Relaxed structures: I4/m Hf5Te4(100) on I-42d MgGeP2(100)

3 cells of Hf5Te4(100) on 2 of MgGeP2(100), with [010] along [001]; the film is strained by +1.5% and −0.7% in the plane and −0.1% along its normal. The learned potential PET-MAD placed the film on the substrate, for up to three pairs of terminations. DFT then relaxed up to 6 Å on each side of the interface, with the rest of the substrate held and the rest of the film rigid, and the same atoms of each slab alone.

The interface (28 Ge, 45 Hf, 28 Mg, 56 P and 36 Te atoms), relaxed in r2SCAN+rVV10:
193
Lattice="0 10.5878 0 -11.4915 0 0 0 0 50.4" pbc="T T F"
P -7.592 5.692 6.645
P -1.846 5.692 6.645
P -9.252 4.255 6.826
P -3.507 4.255 6.826
Ge -8.159 2.536 8.082
Ge -2.413 2.536 8.082
Ge -11.457 5.057 8.137
Ge -5.711 5.057 8.137
Mg -8.315 7.465 8.273
Mg -2.57 7.465 8.273
Mg -6.227 0.74 8.494
Mg -0.481 0.74 8.494
P -9.763 1.377 9.437
P -4.017 1.377 9.437
P -10.331 6.672 9.444
P -4.585 6.672 9.444
P -6.992 3.845 9.636
P -1.246 3.845 9.636
P -7.185 9.283 9.655
P -1.44 9.283 9.655
Mg -8.643 5.29 10.945
Mg -2.897 5.29 10.945
Ge -11.488 7.956 10.98
Ge -5.742 7.956 10.98
Ge -8.653 10.586 10.957
Ge -2.907 10.586 10.957
Mg -11.322 2.516 11.108
Mg -5.577 2.516 11.108
P -10.055 9.264 12.246
P -4.309 9.264 12.246
P -7.356 1.323 12.42
P -1.61 1.323 12.42
P -7.009 6.617 12.42
P -1.263 6.617 12.42
P -10.055 3.97 12.593
P -4.309 3.97 12.593
Mg -5.746 0 13.856
Mg 0 0 13.856
Ge -8.619 2.647 13.856
Ge -2.873 2.647 13.856
Ge -5.746 5.294 13.856
Ge 0 5.294 13.856
Mg -8.619 7.941 13.856
Mg -2.873 7.941 13.856
P -7.182 3.97 15.119
P -1.436 3.97 15.119
P -9.882 1.323 15.293
P -4.136 1.323 15.293
P -10.228 6.617 15.293
P -4.483 6.617 15.293
P -7.182 9.264 15.466
P -1.436 9.264 15.466
Ge -8.619 0 16.729
Ge -2.873 0 16.729
Mg -5.746 2.647 16.729
Mg 0 2.647 16.729
Mg -8.619 5.294 16.729
Mg -2.873 5.294 16.729
Ge -5.746 7.941 16.729
Ge 0 7.941 16.729
P -10.055 9.264 17.992
P -4.309 9.264 17.992
P -7.356 1.323 18.166
P -1.61 1.323 18.166
P -7.009 6.617 18.166
P -1.263 6.617 18.166
P -10.055 3.97 18.339
P -4.309 3.97 18.339
Mg -5.746 0 19.602
Mg 0 0 19.602
Ge -8.619 2.647 19.602
Ge -2.873 2.647 19.602
Ge -5.746 5.294 19.602
Ge 0 5.294 19.602
Mg -8.619 7.941 19.602
Mg -2.873 7.941 19.602
P -7.182 3.97 20.865
P -1.436 3.97 20.865
P -9.882 1.323 21.038
P -4.136 1.323 21.038
P -10.228 6.617 21.038
P -4.483 6.617 21.038
P -7.13 9.19 21.201
P -1.386 9.162 21.174
Mg -5.756 2.715 22.441
Mg -11.371 2.821 22.426
Ge -8.576 10.517 22.41
Ge -2.829 10.508 22.351
Mg -2.829 5.296 22.498
Mg -8.503 5.383 22.493
Ge -0.021 7.874 22.547
Ge -5.697 7.965 22.573
P -1.501 1.285 23.604
P -9.958 9.157 23.746
P -4.351 9.499 23.783
P -7.523 1.383 23.853
P -9.954 4.103 24.098
P -6.834 6.528 24.077
P -1.276 6.587 24.102
P -4.087 3.827 24.174
Mg -11.041 0.531 24.904
Mg -5.364 1.295 25.025
Ge -2.647 2.308 25.302
Mg -3.098 7.898 25.307
Mg -8.76 7.551 25.373
Ge -8.87 2.546 25.472
Ge -11.377 5.204 25.557
Ge -5.468 5.209 25.577
P -6.768 3.326 26.386
P -0.715 2.988 26.487
P -10.096 6.323 27.148
Te -0.847 9.761 27.098
Te -8.339 10.015 27.097
P -4.63 6.914 27.167
Te -4.587 10.313 27.184
Hf -10.465 1.508 27.821
Hf -2.433 1.552 27.966
Hf -6.604 1.542 28.13
Hf -10.265 8.376 28.557
Hf -6.282 8.45 28.612
Hf -2.946 8.484 28.683
Te -4.506 3.035 29.433
Te -8.579 3.006 29.523
Te -0.711 3.023 29.723
Hf -0.732 10.549 29.997
Hf -8.488 10.532 30.054
Hf -4.601 10.562 30.09
Te -8.361 7.469 30.516
Te -0.803 7.459 30.472
Te -4.628 7.499 30.72
Hf -6.499 1.956 31.419
Hf -2.709 1.95 31.502
Hf -10.33 1.947 31.552
Hf -10.336 9.1 31.992
Hf -2.643 9.136 32.033
Hf -6.563 9.132 32.075
Te -10.335 4.704 32.398
Te -6.515 4.672 32.363
Te -2.689 4.692 32.383
Te -8.428 0.487 33.077
Te -4.597 0.487 33.077
Te -0.766 0.487 33.077
Hf -8.428 6.628 33.372
Hf -4.597 6.628 33.372
Hf -0.767 6.628 33.372
Hf -8.427 3.232 33.987
Hf -4.597 3.232 33.987
Hf -0.766 3.232 33.987
Te -10.343 8.257 34.83
Te -6.512 8.257 34.83
Te -2.682 8.257 34.83
Hf -10.342 5.233 35.38
Hf -6.512 5.233 35.38
Hf -2.681 5.233 35.38
Te -10.343 2.208 35.929
Te -6.512 2.208 35.929
Te -2.682 2.208 35.929
Hf -8.427 7.233 36.772
Hf -4.597 7.233 36.772
Hf -0.766 7.233 36.772
Hf -8.427 3.837 37.388
Hf -4.597 3.837 37.388
Hf -0.766 3.837 37.388
Te -8.428 9.978 37.682
Te -4.597 9.978 37.682
Te -0.767 9.978 37.682
Te -10.343 5.775 38.385
Te -6.512 5.775 38.385
Te -2.682 5.775 38.385
Hf -10.341 1.37 38.711
Hf -6.511 1.37 38.711
Hf -2.68 1.37 38.711
Hf -10.342 8.499 39.319
Hf -6.511 8.499 39.319
Hf -2.681 8.499 39.319
Te -8.428 3.047 40.199
Te -4.597 3.047 40.199
Te -0.767 3.047 40.199
Hf -8.431 10.54 40.653
Hf -4.6 10.54 40.653
Hf -0.77 10.54 40.653
Te -8.427 7.519 41.329
Te -4.596 7.519 41.329
Te -0.766 7.519 41.329
Hf -10.344 1.764 41.953
Hf -6.513 1.764 41.953
Hf -2.683 1.764 41.953
Hf -10.344 9.336 42.534
Hf -6.514 9.336 42.534
Hf -2.683 9.336 42.534
Te -8.427 0.538 43.774
Te -4.596 0.538 43.774
Te -0.766 0.538 43.774

The strained slab of I4/m Hf5Te4(100) alone (45 Hf and 36 Te atoms), relaxed in r2SCAN+rVV10:
81
Lattice="0 10.5878 0 -11.4915 0 0 0 0 30.24" pbc="T T F"
Te -8.45 9.9 6.768
Te -4.62 9.902 6.768
Te -0.789 9.903 6.768
Hf -10.363 1.112 7.981
Hf -6.536 1.112 7.98
Hf -2.705 1.113 7.98
Hf -10.366 8.667 8.59
Hf -6.534 8.667 8.59
Hf -2.704 8.667 8.59
Te -8.45 2.922 9.189
Te -4.62 2.922 9.188
Te -0.789 2.921 9.188
Hf -8.449 10.471 9.855
Hf -4.619 10.471 9.855
Hf -0.789 10.471 9.855
Te -8.45 7.377 10.316
Te -4.62 7.377 10.317
Te -0.789 7.377 10.317
Hf -10.365 1.962 11.202
Hf -6.534 1.963 11.202
Hf -2.704 1.962 11.201
Hf -10.365 9.059 11.783
Hf -6.534 9.059 11.783
Hf -2.704 9.059 11.783
Te -10.365 4.668 12.116
Te -6.534 4.668 12.116
Te -2.704 4.668 12.116
Te -8.449 0.466 12.819
Te -4.619 0.466 12.819
Te -0.788 0.466 12.819
Hf -8.449 6.607 13.113
Hf -4.619 6.607 13.113
Hf -0.788 6.607 13.113
Hf -8.449 3.211 13.729
Hf -4.619 3.211 13.729
Hf -0.788 3.211 13.729
Te -10.365 8.236 14.572
Te -6.534 8.236 14.572
Te -2.704 8.236 14.572
Hf -10.364 5.212 15.121
Hf -6.534 5.212 15.121
Hf -2.703 5.212 15.121
Te -10.364 2.188 15.671
Te -6.534 2.188 15.671
Te -2.704 2.188 15.671
Hf -8.449 7.212 16.513
Hf -4.619 7.212 16.513
Hf -0.788 7.212 16.513
Hf -8.449 3.816 17.129
Hf -4.619 3.816 17.129
Hf -0.788 3.816 17.129
Te -8.449 9.957 17.423
Te -4.619 9.957 17.423
Te -0.788 9.957 17.423
Te -10.365 5.754 18.127
Te -6.534 5.754 18.127
Te -2.704 5.754 18.127
Hf -10.363 1.349 18.453
Hf -6.533 1.349 18.453
Hf -2.702 1.349 18.453
Hf -10.364 8.478 19.061
Hf -6.533 8.478 19.061
Hf -2.703 8.478 19.061
Te -8.449 3.026 19.94
Te -4.619 3.026 19.94
Te -0.788 3.026 19.94
Hf -8.452 10.519 20.394
Hf -4.622 10.519 20.394
Hf -0.791 10.519 20.394
Te -8.449 7.498 21.07
Te -4.618 7.498 21.07
Te -0.788 7.498 21.07
Hf -10.365 1.743 21.695
Hf -6.535 1.743 21.695
Hf -2.704 1.743 21.695
Hf -10.366 9.315 22.276
Hf -6.535 9.315 22.276
Hf -2.705 9.315 22.276
Te -8.449 0.517 23.516
Te -4.618 0.517 23.516
Te -0.788 0.517 23.516

The interface (28 Ge, 45 Hf, 28 Mg, 56 P and 36 Te atoms), relaxed in r2SCAN+rVV10:
193
Lattice="0 10.5878 0 -11.4915 0 0 0 0 50.4" pbc="T T F"
P -10.723 8.489 6.552
P -4.978 8.489 6.552
P -6.492 6.987 6.756
P -0.746 6.987 6.756
Mg -8.725 7.796 7.968
Mg -2.979 7.796 7.968
Ge -9.086 3.184 8.242
Ge -3.34 3.184 8.242
Mg -11.207 10.153 8.313
Mg -5.461 10.153 8.313
Ge -5.985 5.594 8.434
Ge -0.24 5.594 8.434
P -7.158 3.839 9.36
P -1.412 3.839 9.36
P -9.797 1.324 9.507
P -4.052 1.324 9.507
P -10.124 6.554 9.756
P -4.378 6.554 9.756
P -7.271 9.187 9.756
P -1.525 9.187 9.756
Mg -11.453 2.579 11.039
Mg -5.707 2.579 11.039
Mg -8.523 5.184 11.112
Mg -2.777 5.184 11.112
Ge -11.478 7.936 11.065
Ge -5.732 7.936 11.065
Ge -8.606 10.585 11.061
Ge -2.861 10.585 11.061
P -10.055 9.264 12.334
P -4.309 9.264 12.334
P -7.356 1.323 12.507
P -1.61 1.323 12.507
P -7.009 6.617 12.507
P -1.263 6.617 12.507
P -10.055 3.97 12.681
P -4.309 3.97 12.681
Mg -5.746 0 13.944
Mg 0 0 13.944
Ge -8.619 2.647 13.944
Ge -2.873 2.647 13.944
Ge -5.746 5.294 13.944
Ge 0 5.294 13.944
Mg -8.619 7.941 13.944
Mg -2.873 7.941 13.944
P -7.182 3.97 15.207
P -1.436 3.97 15.207
P -9.882 1.323 15.38
P -4.136 1.323 15.38
P -10.228 6.617 15.38
P -4.483 6.617 15.38
P -7.182 9.264 15.553
P -1.436 9.264 15.553
Ge -8.619 0 16.817
Ge -2.873 0 16.817
Mg -5.746 2.647 16.817
Mg 0 2.647 16.817
Mg -8.619 5.294 16.817
Mg -2.873 5.294 16.817
Ge -5.746 7.941 16.817
Ge 0 7.941 16.817
P -10.055 9.264 18.08
P -4.309 9.264 18.08
P -7.356 1.323 18.253
P -1.61 1.323 18.253
P -7.009 6.617 18.253
P -1.263 6.617 18.253
P -10.055 3.97 18.426
P -4.309 3.97 18.426
Mg -5.746 0 19.689
Mg 0 0 19.689
Ge -8.619 2.647 19.689
Ge -2.873 2.647 19.689
Ge -5.746 5.294 19.689
Ge 0 5.294 19.689
Mg -8.619 7.941 19.689
Mg -2.873 7.941 19.689
P -7.182 3.97 20.953
P -1.436 3.97 20.953
P -9.882 1.323 21.126
P -4.136 1.323 21.126
P -10.228 6.617 21.126
P -4.483 6.617 21.126
P -1.429 9.251 21.331
P -7.189 9.274 21.369
Mg -0.095 2.503 22.449
Mg -5.886 2.471 22.493
Ge -8.671 0.019 22.608
Mg -8.543 5.399 22.625
Mg -2.784 5.403 22.561
Ge -11.46 7.941 22.608
Ge -5.727 7.923 22.627
Ge -2.903 10.57 22.574
P -4.245 3.755 23.819
P -10.455 4.175 23.858
P -9.974 9.197 23.945
P -4.361 9.317 23.939
P -1.551 1.195 24.002
P -7.614 1.482 24.088
P -1.253 6.768 24.116
P -6.798 6.56 24.19
Ge -2.454 3.064 25.026
Ge -8.944 3.176 25.15
Ge -5.421 4.99 25.364
Mg -6.092 10.535 25.409
Mg -0.362 10.079 25.457
Ge -0.066 5.347 25.606
Mg -2.951 7.892 25.604
Mg -8.331 8.009 25.626
P -9.594 6.135 26.652
P -3.647 5.723 26.755
Te -11 1.935 27.144
Te -3.563 1.697 27.284
Te -7.026 2.187 27.311
P -1.582 9.02 27.368
P -7.142 9.396 27.452
Hf -1.737 4.018 27.561
Hf -9.071 4.05 27.854
Hf -5.175 4.173 28.076
Hf -8.895 0.406 28.707
Hf -1.402 0.384 28.73
Hf -5.518 0.261 28.812
Te -11.184 5.343 29.45
Te -7.231 5.533 29.545
Te -3.255 5.432 29.785
Hf -10.968 2.438 30.121
Hf -7.195 2.443 30.199
Hf -3.409 2.449 30.155
Te -10.961 9.962 30.621
Te -3.408 9.957 30.648
Te -7.263 10.02 30.858
Hf -9.154 4.43 31.499
Hf -5.315 4.434 31.571
Hf -1.416 4.402 31.641
Hf -1.44 1.009 32.109
Hf -9.187 1.042 32.207
Hf -5.251 1.017 32.185
Te -9.132 7.156 32.47
Te -5.298 7.168 32.475
Te -1.448 7.175 32.481
Te -11.038 2.973 33.188
Te -7.207 2.973 33.188
Te -3.377 2.973 33.188
Hf -11.038 9.114 33.483
Hf -7.207 9.114 33.483
Hf -3.377 9.114 33.483
Hf -11.038 5.718 34.098
Hf -7.207 5.718 34.098
Hf -3.377 5.718 34.098
Te -9.123 0.155 34.941
Te -5.292 0.155 34.941
Te -1.462 0.155 34.941
Hf -9.122 7.719 35.491
Hf -5.292 7.719 35.491
Hf -1.461 7.719 35.491
Te -9.123 4.695 36.04
Te -5.292 4.695 36.04
Te -1.461 4.695 36.04
Hf -11.038 9.719 36.883
Hf -7.207 9.719 36.883
Hf -3.377 9.719 36.883
Hf -11.038 6.323 37.499
Hf -7.207 6.323 37.499
Hf -3.377 6.323 37.499
Te -11.038 1.877 37.793
Te -7.207 1.877 37.793
Te -3.377 1.877 37.793
Te -9.123 8.261 38.496
Te -5.292 8.261 38.496
Te -1.462 8.261 38.496
Hf -9.121 3.856 38.822
Hf -5.291 3.856 38.822
Hf -1.46 3.856 38.822
Hf -9.121 0.397 39.431
Hf -5.291 0.397 39.431
Hf -1.46 0.397 39.431
Te -11.038 5.534 40.31
Te -7.207 5.534 40.31
Te -3.377 5.534 40.31
Hf -11.041 2.438 40.764
Hf -7.21 2.438 40.764
Hf -3.38 2.438 40.764
Te -11.037 10.006 41.44
Te -7.207 10.006 41.44
Te -3.376 10.006 41.44
Hf -9.123 4.25 42.064
Hf -5.293 4.25 42.064
Hf -1.462 4.25 42.064
Hf -9.124 1.234 42.645
Hf -5.294 1.234 42.645
Hf -1.463 1.234 42.645
Te -11.037 3.024 43.885
Te -7.207 3.024 43.885
Te -3.376 3.024 43.885
